Relaxed structures from a DFT study of these cases:
- the reaction [C5H7O2]* + MoO2Cl2 → Cl* + [C5H7O2]MoO2Cl* at a full inhibitor layer of acetylacetone (enol) (bound by Hacac → C5H7O2* + ½ H2; 3.3 per nm²) on bare Mo(110)
- MoO2Cl2 adsorbed on a full inhibitor layer of acetylacetone (enol) (bound by Hacac → C5H7O2* + ½ H2; 3.3 per nm²), less one molecule per cell, on bare Mo(110)
- the reaction MoO2Cl2 → MoO2Cl* + Cl* at a full inhibitor layer of acetylacetone (enol) (bound by Hacac → C5H7O2* + ½ H2; 3.3 per nm²), less one molecule per cell, on bare Mo(110)
- MoO2Cl2 adsorbed on a full inhibitor layer of acetylacetone (enol) (bound by Hacac → C5H7O2* + ½ H2; 3.3 per nm²) on bare Mo(110)
- the reaction MoO2Cl2 → MoO2Cl* + Cl* at a full inhibitor layer of acetylacetone (enol) (bound by Hacac → C5H7O2* + ½ H2; 3.3 per nm²) on bare Mo(110)
- the reaction MoO2Cl2 → MoOCl2* + O* at a full inhibitor layer of acetylacetone (enol) (bound by Hacac → C5H7O2* + ½ H2; 3.3 per nm²) on bare Mo(110)

They can include metastable forms and reference structures, such as a clean host or a free molecule. Learned potentials proposed many of the starting structures, and made any amorphous part.

A slab (C25Cl2H35Mo89O12), relaxed in r2SCAN+rVV10 with the first 44 atoms held:
163
Lattice="12.9631 0 0 -6.1003 11.8623 0 0 0 27.5" pbc="T T F"
Mo 6.482 0 6
Mo 9.15 0.539 6
Mo 11.819 1.078 6
Mo 1.525 1.618 6
Mo 4.194 2.157 6
Mo 6.863 2.696 6
Mo 9.532 3.235 6
Mo -0.762 3.774 6
Mo 1.906 4.314 6
Mo 4.575 4.853 6
Mo 7.244 5.392 6
Mo -3.05 5.931 6
Mo -0.381 6.47 6
Mo 2.288 7.01 6
Mo 4.957 7.549 6
Mo 7.625 8.088 6
Mo -2.669 8.627 6
Mo 0 9.166 6
Mo 2.669 9.706 6
Mo 5.338 10.245 6
Mo -4.957 10.784 6
Mo -2.288 11.323 6
Mo 0 0 8.223
Mo 2.669 0.539 8.223
Mo 5.338 1.078 8.223
Mo 8.007 1.618 8.223
Mo 10.676 2.157 8.223
Mo 0.381 2.696 8.223
Mo 3.05 3.235 8.223
Mo 5.719 3.774 8.223
Mo 8.388 4.314 8.223
Mo -1.906 4.853 8.223
Mo 0.763 5.392 8.223
Mo 3.431 5.931 8.223
Mo 6.1 6.47 8.223
Mo 8.769 7.01 8.223
Mo -1.525 7.549 8.223
Mo 1.144 8.088 8.223
Mo 3.813 8.627 8.223
Mo 6.482 9.166 8.223
Mo -3.813 9.706 8.223
Mo -1.144 10.245 8.223
Mo 1.525 10.784 8.223
Mo 4.194 11.323 8.223
Mo 9.147 0.517 10.412
Mo 11.808 1.067 10.423
Mo 6.868 2.678 10.414
Mo 9.522 3.274 10.444
Mo -0.751 3.769 10.435
Mo 1.896 4.329 10.377
Mo 7.259 5.392 10.44
Mo 7.651 8.076 10.389
Mo -2.689 8.657 10.409
Mo 1.542 1.6 10.466
Mo 4.206 2.142 10.502
Mo 4.586 4.854 10.505
Mo -3.032 5.949 10.477
Mo -0.38 6.489 10.484
Mo 2.282 7.029 10.514
Mo 4.963 7.545 10.455
Mo -0.007 9.176 10.492
Mo 2.673 9.697 10.521
Mo 5.357 10.233 10.458
Mo -4.956 10.798 10.508
Mo -2.291 11.319 10.451
Mo 0.389 11.848 10.47
Mo 12.878 0.096 12.612
Mo 5.252 1.106 12.605
Mo 8.047 1.626 12.621
Mo 10.686 2.138 12.557
Mo 0.396 2.789 12.57
Mo 2.903 3.244 12.642
Mo 8.382 4.295 12.623
Mo 3.522 5.829 12.614
Mo 6.17 6.532 12.648
Mo 8.825 6.94 12.61
Mo -1.584 7.698 12.628
Mo 6.483 9.056 12.59
Mo 1.489 10.84 12.633
Mo 5.912 3.768 12.719
Mo 0.77 5.43 12.653
Mo 1.145 8.05 12.736
Mo 3.82 8.667 12.671
Mo -3.828 9.775 12.653
Mo -1.154 10.284 12.654
Mo 4.176 11.318 12.671
Mo 2.584 0.56 12.782
Mo -1.685 4.848 12.764
O 8.765 0.067 14.137
O 9.678 5.482 14.07
O 5.209 2.452 14.22
O -1.395 3.186 14.153
O 4.856 6.405 14.23
O 5.645 11.215 14.214
O 1.22 0.34 14.335
O 0.819 6.529 14.338
O 0.304 10.122 14.318
O 2.566 8.501 14.41
C 7.591 9.792 14.414
C 9.279 2.417 14.543
C 3.781 4.318 14.495
C 5.125 5.023 14.499
C 3.905 2.856 14.594
C -0.465 5.933 14.605
C -2.907 6.76 14.585
C 6.08 9.94 14.562
C 8.35 1.295 14.711
C 10.722 2.19 14.689
C -1.472 7.025 14.683
C -4.482 10.94 14.739
H 8.873 3.344 14.97
H 7.892 8.942 15.016
H 3.043 4.741 15.188
H -1.237 7.771 15.448
H 6.53 0.636 15.615
H 8.147 7.092 15.576
C 0.257 9.838 15.593
H -1.839 9.935 15.646
H 3.674 1.105 15.736
H 0.367 4.276 15.748
H 6.856 5.426 15.728
C 2.307 8.43 15.686
H -0.636 1.267 15.759
C 3.45 2.165 15.839
C 5.907 4.891 15.787
C 9.219 7.121 15.781
C 7.444 1.162 15.882
C 11.277 1.522 15.899
C -0.345 5.096 15.865
C 5.524 9.502 15.884
H 4.441 9.629 15.896
H 2.378 2.277 16.002
H 6.116 3.845 16.001
H 10.721 0.614 16.127
H -1.312 4.678 16.147
H 4.013 7.198 16.051
H 5.768 8.46 16.087
H -3.473 8.108 16.15
C -4.097 10.953 16.202
H 7.174 2.144 16.263
C 1.233 9.11 16.253
C -0.997 10.247 16.272
H -1.054 11.337 16.342
H -3.259 11.594 16.442
C 3.092 7.49 16.539
H 5.327 5.299 16.626
H 9.428 6.392 16.571
H -3.891 9.954 16.579
H 7.95 0.618 16.69
H 11.177 2.211 16.747
H 3.996 2.547 16.711
H -0.005 5.752 16.677
H 2.487 6.587 16.683
H 5.938 10.123 16.689
H -4.964 11.341 16.75
O 9.071 4.044 17.312
H 1.073 8.949 17.312
H -1.095 9.823 17.27
H 3.294 7.914 17.524
O 6.715 3.192 18.568
Mo 8.066 4.209 18.675
Cl 7.407 6.388 18.868
Cl 9.248 3.756 20.562

A slab (C25Cl2H35Mo89O12, net moment 0.5 μB), relaxed in r2SCAN+rVV10 with the first 44 atoms held:
163
Lattice="12.9631 0 0 -6.1003 11.8623 0 0 0 27.5" pbc="T T F"
Mo 6.482 0 6
Mo 9.15 0.539 6
Mo 11.819 1.078 6
Mo 1.525 1.618 6
Mo 4.194 2.157 6
Mo 6.863 2.696 6
Mo 9.532 3.235 6
Mo -0.762 3.774 6
Mo 1.906 4.314 6
Mo 4.575 4.853 6
Mo 7.244 5.392 6
Mo -3.05 5.931 6
Mo -0.381 6.47 6
Mo 2.288 7.01 6
Mo 4.957 7.549 6
Mo 7.625 8.088 6
Mo -2.669 8.627 6
Mo 0 9.166 6
Mo 2.669 9.706 6
Mo 5.338 10.245 6
Mo -4.957 10.784 6
Mo -2.288 11.323 6
Mo 0 0 8.223
Mo 2.669 0.539 8.223
Mo 5.338 1.078 8.223
Mo 8.007 1.618 8.223
Mo 10.676 2.157 8.223
Mo 0.381 2.696 8.223
Mo 3.05 3.235 8.223
Mo 5.719 3.774 8.223
Mo 8.388 4.314 8.223
Mo -1.906 4.853 8.223
Mo 0.763 5.392 8.223
Mo 3.431 5.931 8.223
Mo 6.1 6.47 8.223
Mo 8.769 7.01 8.223
Mo -1.525 7.549 8.223
Mo 1.144 8.088 8.223
Mo 3.813 8.627 8.223
Mo 6.482 9.166 8.223
Mo -3.813 9.706 8.223
Mo -1.144 10.245 8.223
Mo 1.525 10.784 8.223
Mo 4.194 11.323 8.223
Mo 9.149 0.518 10.41
Mo 11.808 1.065 10.423
Mo 6.867 2.677 10.416
Mo 9.523 3.273 10.443
Mo -0.75 3.77 10.436
Mo 1.896 4.33 10.378
Mo 7.26 5.391 10.439
Mo 7.648 8.074 10.392
Mo -2.691 8.654 10.406
Mo -2.291 11.319 10.449
Mo 1.544 1.601 10.465
Mo 4.206 2.142 10.504
Mo 4.586 4.853 10.505
Mo -3.032 5.949 10.477
Mo -0.377 6.491 10.487
Mo 2.285 7.026 10.513
Mo 4.964 7.545 10.457
Mo -0.01 9.174 10.493
Mo 2.669 9.695 10.523
Mo 5.356 10.232 10.459
Mo -4.956 10.797 10.508
Mo 0.387 11.851 10.467
Mo 12.881 0.099 12.611
Mo 5.253 1.103 12.615
Mo 8.046 1.625 12.624
Mo 10.686 2.134 12.555
Mo 0.396 2.789 12.57
Mo 2.902 3.244 12.644
Mo 8.382 4.293 12.621
Mo 3.516 5.834 12.608
Mo 8.82 6.939 12.609
Mo -1.592 7.687 12.627
Mo 6.482 9.057 12.591
Mo -3.824 9.773 12.647
Mo -1.156 10.282 12.644
Mo 1.496 10.847 12.614
Mo 5.912 3.766 12.714
Mo 0.769 5.441 12.657
Mo 6.169 6.519 12.652
Mo 3.818 8.671 12.675
Mo 4.175 11.309 12.675
Mo 2.588 0.556 12.783
Mo -1.683 4.845 12.763
Mo 1.127 8.062 12.764
O 8.759 0.065 14.142
O -1.386 3.18 14.145
O 9.673 5.47 14.066
O 5.2 2.464 14.223
O 4.844 6.424 14.225
O 0.382 9.929 14.237
O 5.654 11.21 14.211
O 1.228 0.342 14.335
O 0.81 6.531 14.351
O 2.638 8.426 14.43
C 7.603 9.793 14.414
C 9.29 2.413 14.541
C 3.778 4.337 14.482
C 5.121 5.044 14.491
C 3.899 2.876 14.602
C -0.47 5.925 14.611
C -2.917 6.744 14.59
C 6.099 9.942 14.57
C 8.356 1.297 14.716
C 10.731 2.184 14.685
C -1.483 7.011 14.684
C -4.454 10.938 14.712
H 8.889 3.342 14.97
H 7.909 8.943 15.015
H 3.042 4.767 15.171
H -1.247 7.764 15.441
H 8.132 7.083 15.568
C 0.366 9.828 15.553
H 6.55 0.642 15.657
H 6.845 5.458 15.725
C 2.378 8.391 15.705
H -1.177 11.267 15.661
H 3.717 1.175 15.838
H -0.625 1.264 15.758
H 0.365 4.269 15.753
C 5.907 4.904 15.775
C 9.203 7.097 15.783
C 7.464 1.179 15.897
C 11.287 1.518 15.896
C 3.454 2.228 15.876
C -0.351 5.086 15.869
C 5.545 9.508 15.894
H 4.461 9.626 15.907
H 2.377 2.311 16.021
H 6.138 3.859 15.97
H 10.731 0.61 16.124
H -1.317 4.664 16.148
H 4.079 7.173 16.135
H 5.799 8.469 16.104
H -1.665 9.656 16.124
H -3.485 8.075 16.171
C -0.846 10.377 16.203
C -4.011 10.938 16.157
H 7.193 2.166 16.265
C 1.324 9.126 16.253
H -3.163 11.577 16.364
H -3.788 9.936 16.512
H 5.322 5.284 16.623
H 9.396 6.353 16.563
C 3.133 7.45 16.582
H 7.985 0.657 16.71
H 11.185 2.208 16.743
H 3.975 2.674 16.732
H -0.015 5.741 16.683
H 2.534 6.538 16.69
H 5.956 10.136 16.694
H -4.854 11.317 16.749
O 9.07 4.038 17.288
H 1.182 9.05 17.323
H -0.686 10.609 17.256
H 3.283 7.866 17.579
O 6.678 3.186 18.534
Mo 8.042 4.191 18.643
Cl 7.401 6.383 18.857
Cl 9.206 3.752 20.553

A slab (C25Cl2H35Mo89O12), relaxed in r2SCAN+rVV10 with the first 44 atoms held:
163
Lattice="12.9631 0 0 -6.1003 11.8623 0 0 0 27.5" pbc="T T F"
Mo 6.482 0 6
Mo 9.15 0.539 6
Mo 11.819 1.078 6
Mo 1.525 1.618 6
Mo 4.194 2.157 6
Mo 6.863 2.696 6
Mo 9.532 3.235 6
Mo -0.762 3.774 6
Mo 1.906 4.314 6
Mo 4.575 4.853 6
Mo 7.244 5.392 6
Mo -3.05 5.931 6
Mo -0.381 6.47 6
Mo 2.288 7.01 6
Mo 4.957 7.549 6
Mo 7.625 8.088 6
Mo -2.669 8.627 6
Mo 0 9.166 6
Mo 2.669 9.706 6
Mo 5.338 10.245 6
Mo -4.957 10.784 6
Mo -2.288 11.323 6
Mo 0 0 8.223
Mo 2.669 0.539 8.223
Mo 5.338 1.078 8.223
Mo 8.007 1.618 8.223
Mo 10.676 2.157 8.223
Mo 0.381 2.696 8.223
Mo 3.05 3.235 8.223
Mo 5.719 3.774 8.223
Mo 8.388 4.314 8.223
Mo -1.906 4.853 8.223
Mo 0.763 5.392 8.223
Mo 3.431 5.931 8.223
Mo 6.1 6.47 8.223
Mo 8.769 7.01 8.223
Mo -1.525 7.549 8.223
Mo 1.144 8.088 8.223
Mo 3.813 8.627 8.223
Mo 6.482 9.166 8.223
Mo -3.813 9.706 8.223
Mo -1.144 10.245 8.223
Mo 1.525 10.784 8.223
Mo 4.194 11.323 8.223
Mo 9.15 0.519 10.424
Mo 11.793 1.07 10.421
Mo 6.868 2.674 10.404
Mo 9.531 3.274 10.449
Mo 1.91 4.321 10.416
Mo 7.267 5.404 10.434
Mo -3.026 5.936 10.449
Mo 7.642 8.081 10.367
Mo -2.688 8.642 10.414
Mo -2.285 11.309 10.432
Mo 1.551 1.604 10.465
Mo 4.211 2.141 10.512
Mo -0.746 3.782 10.454
Mo 4.567 4.851 10.514
Mo -0.366 6.467 10.473
Mo 2.27 7.001 10.536
Mo 4.954 7.545 10.468
Mo 0.005 9.173 10.463
Mo 2.664 9.69 10.517
Mo 5.352 10.241 10.457
Mo -4.955 10.795 10.5
Mo 0.38 11.851 10.468
Mo 0.361 2.678 12.477
Mo -1.554 7.688 12.51
Mo 12.874 0.11 12.632
Mo 5.25 1.088 12.619
Mo 8.033 1.62 12.6
Mo 10.661 2.182 12.6
Mo 8.365 4.311 12.594
Mo 6.187 6.571 12.628
Mo 8.775 6.983 12.647
Mo 3.803 8.663 12.648
Mo 6.481 9.098 12.596
Mo -3.839 9.757 12.646
Mo -1.129 10.293 12.635
Mo 1.492 10.818 12.615
Mo 2.967 3.271 12.741
Mo 5.918 3.765 12.672
Mo 3.551 5.84 12.684
Mo 4.181 11.308 12.684
Mo 2.621 0.497 12.76
Mo -1.811 4.913 12.812
Mo 0.805 5.412 12.752
Mo 1.094 8.024 12.771
O 8.746 0.029 14.123
O 9.494 5.538 14.083
O 5.459 2.409 14.228
O 5.651 11.252 14.235
O 1.249 0.382 14.325
O -1.677 3.339 14.284
O 5.003 6.349 14.27
O 0.39 9.855 14.27
O 0.472 6.637 14.367
O 2.629 8.247 14.403
C 7.605 9.835 14.427
C 4.039 4.254 14.549
C 5.352 4.982 14.512
C 9.103 2.389 14.589
C 4.178 2.795 14.643
Cl 1.236 3.506 14.606
C -0.865 6.125 14.596
C -1.863 7.248 14.608
C 6.112 9.984 14.586
C 8.245 1.22 14.702
C 10.546 2.277 14.748
C -3.288 6.855 14.66
C -4.425 10.975 14.68
H 8.63 3.297 14.988
H 7.92 8.985 15.022
H 3.349 4.687 15.278
H -1.623 8.057 15.302
H 6.449 0.446 15.552
H 7.181 5.235 15.643
C 0.401 9.704 15.581
H -1.424 10.774 15.629
C 2.413 8.252 15.689
H 12.201 1.356 15.757
C 6.177 4.838 15.771
H 7.835 7.091 15.805
C 7.339 0.988 15.857
H 4.297 1.121 15.919
C 11.144 1.568 15.915
C 3.792 2.086 15.91
H -0.46 4.434 15.897
C 8.915 7.043 15.945
C 5.534 9.528 15.891
H 4.447 9.626 15.877
H 2.725 1.922 16.019
H 6.264 3.786 16.034
C -0.907 5.455 15.965
H 10.632 0.627 16.112
H 4.152 7.087 16.094
H 5.795 8.49 16.093
C -3.908 10.949 16.096
C 1.371 8.989 16.25
H 7.026 1.934 16.293
H -1.93 5.303 16.299
C -0.765 10.257 16.325
H -3.149 11.695 16.287
H -3.727 7.967 16.425
H -3.521 9.967 16.354
H 7.869 0.409 16.625
H 5.69 5.359 16.606
H 9.128 6.228 16.649
C 3.214 7.357 16.564
H -0.377 6.083 16.69
H 2.643 6.435 16.736
H 5.915 10.155 16.708
H 11.021 2.199 16.81
H 4.131 2.659 16.781
H -1.33 9.466 16.823
H -4.75 11.179 16.76
H -0.441 10.951 17.104
H 1.248 8.906 17.323
Mo 0.59 3.539 17.471
H 3.384 7.809 17.542
O 0.931 1.886 17.668
O 1.968 4.52 17.663
Cl -1.076 4.098 18.957

A slab (C25Cl2H35Mo89O12), relaxed in r2SCAN+rVV10 with the first 44 atoms held:
163
Lattice="12.9631 0 0 -6.1003 11.8623 0 0 0 27.5" pbc="T T F"
Mo 6.482 0 6
Mo 9.15 0.539 6
Mo 11.819 1.078 6
Mo 1.525 1.618 6
Mo 4.194 2.157 6
Mo 6.863 2.696 6
Mo 9.532 3.235 6
Mo -0.762 3.774 6
Mo 1.906 4.314 6
Mo 4.575 4.853 6
Mo 7.244 5.392 6
Mo -3.05 5.931 6
Mo -0.381 6.47 6
Mo 2.288 7.01 6
Mo 4.957 7.549 6
Mo 7.625 8.088 6
Mo -2.669 8.627 6
Mo 0 9.166 6
Mo 2.669 9.706 6
Mo 5.338 10.245 6
Mo -4.957 10.784 6
Mo -2.288 11.323 6
Mo 0 0 8.223
Mo 2.669 0.539 8.223
Mo 5.338 1.078 8.223
Mo 8.007 1.618 8.223
Mo 10.676 2.157 8.223
Mo 0.381 2.696 8.223
Mo 3.05 3.235 8.223
Mo 5.719 3.774 8.223
Mo 8.388 4.314 8.223
Mo -1.906 4.853 8.223
Mo 0.763 5.392 8.223
Mo 3.431 5.931 8.223
Mo 6.1 6.47 8.223
Mo 8.769 7.01 8.223
Mo -1.525 7.549 8.223
Mo 1.144 8.088 8.223
Mo 3.813 8.627 8.223
Mo 6.482 9.166 8.223
Mo -3.813 9.706 8.223
Mo -1.144 10.245 8.223
Mo 1.525 10.784 8.223
Mo 4.194 11.323 8.223
Mo 9.137 0.525 10.428
Mo 11.785 1.058 10.413
Mo 6.86 2.685 10.388
Mo 9.54 3.282 10.431
Mo 1.903 4.316 10.418
Mo 7.267 5.405 10.429
Mo 7.643 8.082 10.37
Mo -2.682 8.65 10.412
Mo -2.285 11.306 10.43
Mo 1.551 1.601 10.453
Mo 4.209 2.145 10.506
Mo -0.752 3.783 10.451
Mo 4.567 4.851 10.516
Mo -3.025 5.942 10.458
Mo -0.375 6.469 10.464
Mo 2.265 6.997 10.539
Mo 4.955 7.542 10.46
Mo 0.022 9.189 10.501
Mo 5.35 10.238 10.47
Mo -4.958 10.789 10.492
Mo 0.361 11.846 10.461
Mo 2.67 9.705 10.553
Mo 8.017 1.617 12.501
Mo 0.345 2.64 12.453
Mo -1.538 7.682 12.512
Mo 12.903 0.098 12.622
Mo 5.238 1.097 12.602
Mo 10.622 2.146 12.614
Mo 8.371 4.326 12.57
Mo 6.179 6.569 12.631
Mo 8.781 6.982 12.641
Mo 3.805 8.623 12.645
Mo 6.499 9.078 12.605
Mo -3.812 9.756 12.649
Mo 2.632 0.505 12.724
Mo 5.912 3.788 12.662
Mo 3.557 5.833 12.676
Mo -1.112 10.287 12.666
Mo 4.161 11.38 12.719
Mo 2.959 3.269 12.759
Mo -1.784 4.858 12.805
Mo 0.782 5.392 12.778
Mo 1.117 7.982 12.754
Mo 1.568 10.858 12.75
O 9.516 5.524 14.061
O 5.468 2.41 14.208
O 5.694 11.184 14.192
O 1.28 0.337 14.314
O 11.186 3.287 14.339
O 4.981 6.352 14.272
O 0.288 10.047 14.349
O 0.541 6.598 14.418
O 2.535 8.442 14.372
C 7.645 9.79 14.427
O 2.798 11.544 14.409
Cl 1.22 3.472 14.548
C 5.335 4.987 14.517
C 9.087 2.143 14.56
C 4.188 2.789 14.639
C 4.034 4.242 14.576
C -0.788 6.075 14.611
C -3.215 6.832 14.633
C -1.781 7.191 14.595
C 6.141 9.924 14.588
C 8.291 0.921 14.666
C -4.433 10.946 14.74
C 10.53 2.168 14.773
H 8.547 3.03 14.921
H 7.964 8.94 15.02
H 3.341 4.651 15.316
H -1.538 7.989 15.301
H 6.385 0.362 15.525
H 7.173 5.276 15.623
C 0.259 9.737 15.623
H -1.792 10.223 15.65
H 4.076 0.982 15.712
H 12.236 1.313 15.74
C 2.333 8.38 15.665
C 7.31 0.856 15.804
C 6.182 4.853 15.762
H 7.922 7.083 15.806
C 11.171 1.47 15.921
C 3.801 2.025 15.868
C 9.005 7.041 15.927
C 5.582 9.534 15.92
H 4.496 9.639 15.918
H 6.3 3.801 16.017
H -0.2 4.505 16.04
C -0.884 5.368 15.961
H 4.143 7.303 16.024
H 10.691 0.512 16.11
H 2.744 2.096 16.107
H -1.88 4.961 16.133
H 7.056 1.853 16.153
H 5.848 8.508 16.171
C -4.044 10.979 16.199
C 1.261 9.029 16.262
H 2.662 6.467 16.431
H -3.627 7.973 16.384
C -0.972 10.13 16.361
H -3.245 11.673 16.426
C 3.163 7.447 16.463
H 7.776 0.304 16.629
H 5.69 5.354 16.607
H 9.235 6.235 16.636
H -3.78 9.993 16.574
H 4.362 2.409 16.729
H -0.738 6.18 16.713
H 5.976 10.197 16.699
H -4.929 11.321 16.75
H 11.06 2.103 16.811
H -0.839 11.101 16.849
H -1.228 9.408 17.138
H 1.122 8.842 17.32
H 3.221 7.742 17.509
O 2.135 4.278 17.688
Mo 0.708 5.187 17.919
O 0.878 6.689 18.708
Cl -0.999 3.916 18.844

A slab (C25Cl2H35Mo89O12, net moment 0.9 μB), relaxed in r2SCAN+rVV10 with the first 44 atoms held:
163
Lattice="12.9631 0 0 -6.1003 11.8623 0 0 0 27.5" pbc="T T F"
Mo 6.482 0 6
Mo 9.15 0.539 6
Mo 11.819 1.078 6
Mo 1.525 1.618 6
Mo 4.194 2.157 6
Mo 6.863 2.696 6
Mo 9.532 3.235 6
Mo -0.762 3.774 6
Mo 1.906 4.314 6
Mo 4.575 4.853 6
Mo 7.244 5.392 6
Mo -3.05 5.931 6
Mo -0.381 6.47 6
Mo 2.288 7.01 6
Mo 4.957 7.549 6
Mo 7.625 8.088 6
Mo -2.669 8.627 6
Mo 0 9.166 6
Mo 2.669 9.706 6
Mo 5.338 10.245 6
Mo -4.957 10.784 6
Mo -2.288 11.323 6
Mo 0 0 8.223
Mo 2.669 0.539 8.223
Mo 5.338 1.078 8.223
Mo 8.007 1.618 8.223
Mo 10.676 2.157 8.223
Mo 0.381 2.696 8.223
Mo 3.05 3.235 8.223
Mo 5.719 3.774 8.223
Mo 8.388 4.314 8.223
Mo -1.906 4.853 8.223
Mo 0.763 5.392 8.223
Mo 3.431 5.931 8.223
Mo 6.1 6.47 8.223
Mo 8.769 7.01 8.223
Mo -1.525 7.549 8.223
Mo 1.144 8.088 8.223
Mo 3.813 8.627 8.223
Mo 6.482 9.166 8.223
Mo -3.813 9.706 8.223
Mo -1.144 10.245 8.223
Mo 1.525 10.784 8.223
Mo 4.194 11.323 8.223
Mo 9.15 0.52 10.425
Mo 11.792 1.069 10.419
Mo 6.868 2.674 10.405
Mo 9.531 3.274 10.45
Mo 1.911 4.321 10.414
Mo 7.268 5.404 10.435
Mo -3.027 5.937 10.45
Mo 7.642 8.081 10.367
Mo -2.688 8.642 10.415
Mo -2.284 11.308 10.432
Mo 1.552 1.605 10.464
Mo 4.213 2.14 10.511
Mo -0.748 3.783 10.452
Mo 4.567 4.85 10.515
Mo -0.367 6.469 10.471
Mo 2.271 7.001 10.536
Mo 4.955 7.546 10.467
Mo 0.005 9.173 10.464
Mo 2.663 9.69 10.518
Mo 5.352 10.241 10.458
Mo -4.956 10.795 10.499
Mo 0.38 11.852 10.47
Mo 0.357 2.671 12.467
Mo -1.553 7.685 12.511
Mo 12.873 0.112 12.632
Mo 5.247 1.091 12.622
Mo 8.033 1.621 12.603
Mo 10.661 2.183 12.602
Mo 8.364 4.311 12.594
Mo 6.188 6.573 12.628
Mo 3.802 8.663 12.648
Mo 6.482 9.099 12.596
Mo -3.84 9.757 12.647
Mo -1.132 10.292 12.633
Mo 1.492 10.82 12.616
Mo 5.916 3.766 12.676
Mo 3.555 5.843 12.683
Mo 8.776 6.983 12.651
Mo 4.181 11.307 12.685
Mo 2.621 0.496 12.759
Mo 2.968 3.276 12.752
Mo -1.81 4.913 12.815
Mo 0.805 5.412 12.75
Mo 1.094 8.022 12.774
O 8.747 0.026 14.127
O 9.494 5.537 14.086
O 5.449 2.411 14.234
O 5.651 11.255 14.237
O 1.25 0.385 14.324
O -1.68 3.342 14.289
O 5.006 6.355 14.271
O 0.387 9.856 14.267
O 0.475 6.635 14.371
O 2.625 8.251 14.402
C 7.604 9.837 14.428
C 5.352 4.988 14.514
C 9.105 2.386 14.594
C 4.169 2.805 14.649
Cl 1.24 3.52 14.573
C 4.038 4.264 14.555
C -0.861 6.121 14.6
C -1.859 7.242 14.611
C 6.111 9.986 14.586
C 8.246 1.217 14.704
C -3.285 6.853 14.663
C -4.424 10.977 14.679
C 10.549 2.277 14.751
H 8.631 3.294 14.99
H 7.919 8.988 15.024
H 3.347 4.7 15.283
H -1.618 8.055 15.301
H 6.446 0.447 15.551
H 7.184 5.237 15.641
C 0.397 9.707 15.578
H -1.426 10.781 15.623
C 2.409 8.257 15.689
H 12.208 1.36 15.758
C 6.179 4.843 15.772
H 7.839 7.094 15.809
C 7.337 0.987 15.858
H 4.274 1.134 15.93
C 11.151 1.571 15.918
C 3.777 2.103 15.918
H -0.459 4.426 15.912
C 8.919 7.043 15.949
C 5.533 9.529 15.89
H 4.446 9.627 15.875
H 2.708 1.948 16.029
H 6.264 3.791 16.036
C -0.899 5.449 15.972
H 10.641 0.63 16.119
H 4.147 7.091 16.093
H 5.793 8.491 16.091
C -3.909 10.953 16.095
C 1.368 8.994 16.249
H 7.026 1.934 16.293
H -1.922 5.307 16.311
C -0.77 10.262 16.32
H -3.15 11.699 16.286
H -3.72 7.967 16.427
H -3.522 9.972 16.356
H 7.864 0.408 16.627
H 5.696 5.367 16.607
C 3.209 7.359 16.563
H -0.364 6.079 16.692
H 9.13 6.229 16.654
H 2.638 6.438 16.733
H 5.913 10.155 16.708
H 11.028 2.204 16.812
H 4.122 2.675 16.788
H -1.338 9.471 16.815
H -4.752 11.183 16.759
H -0.448 10.954 17.101
H 1.244 8.911 17.322
H 3.379 7.809 17.542
Mo 0.544 3.56 17.585
O 1.915 4.557 17.745
O 0.895 1.911 17.787
Cl -1.175 4.146 18.999
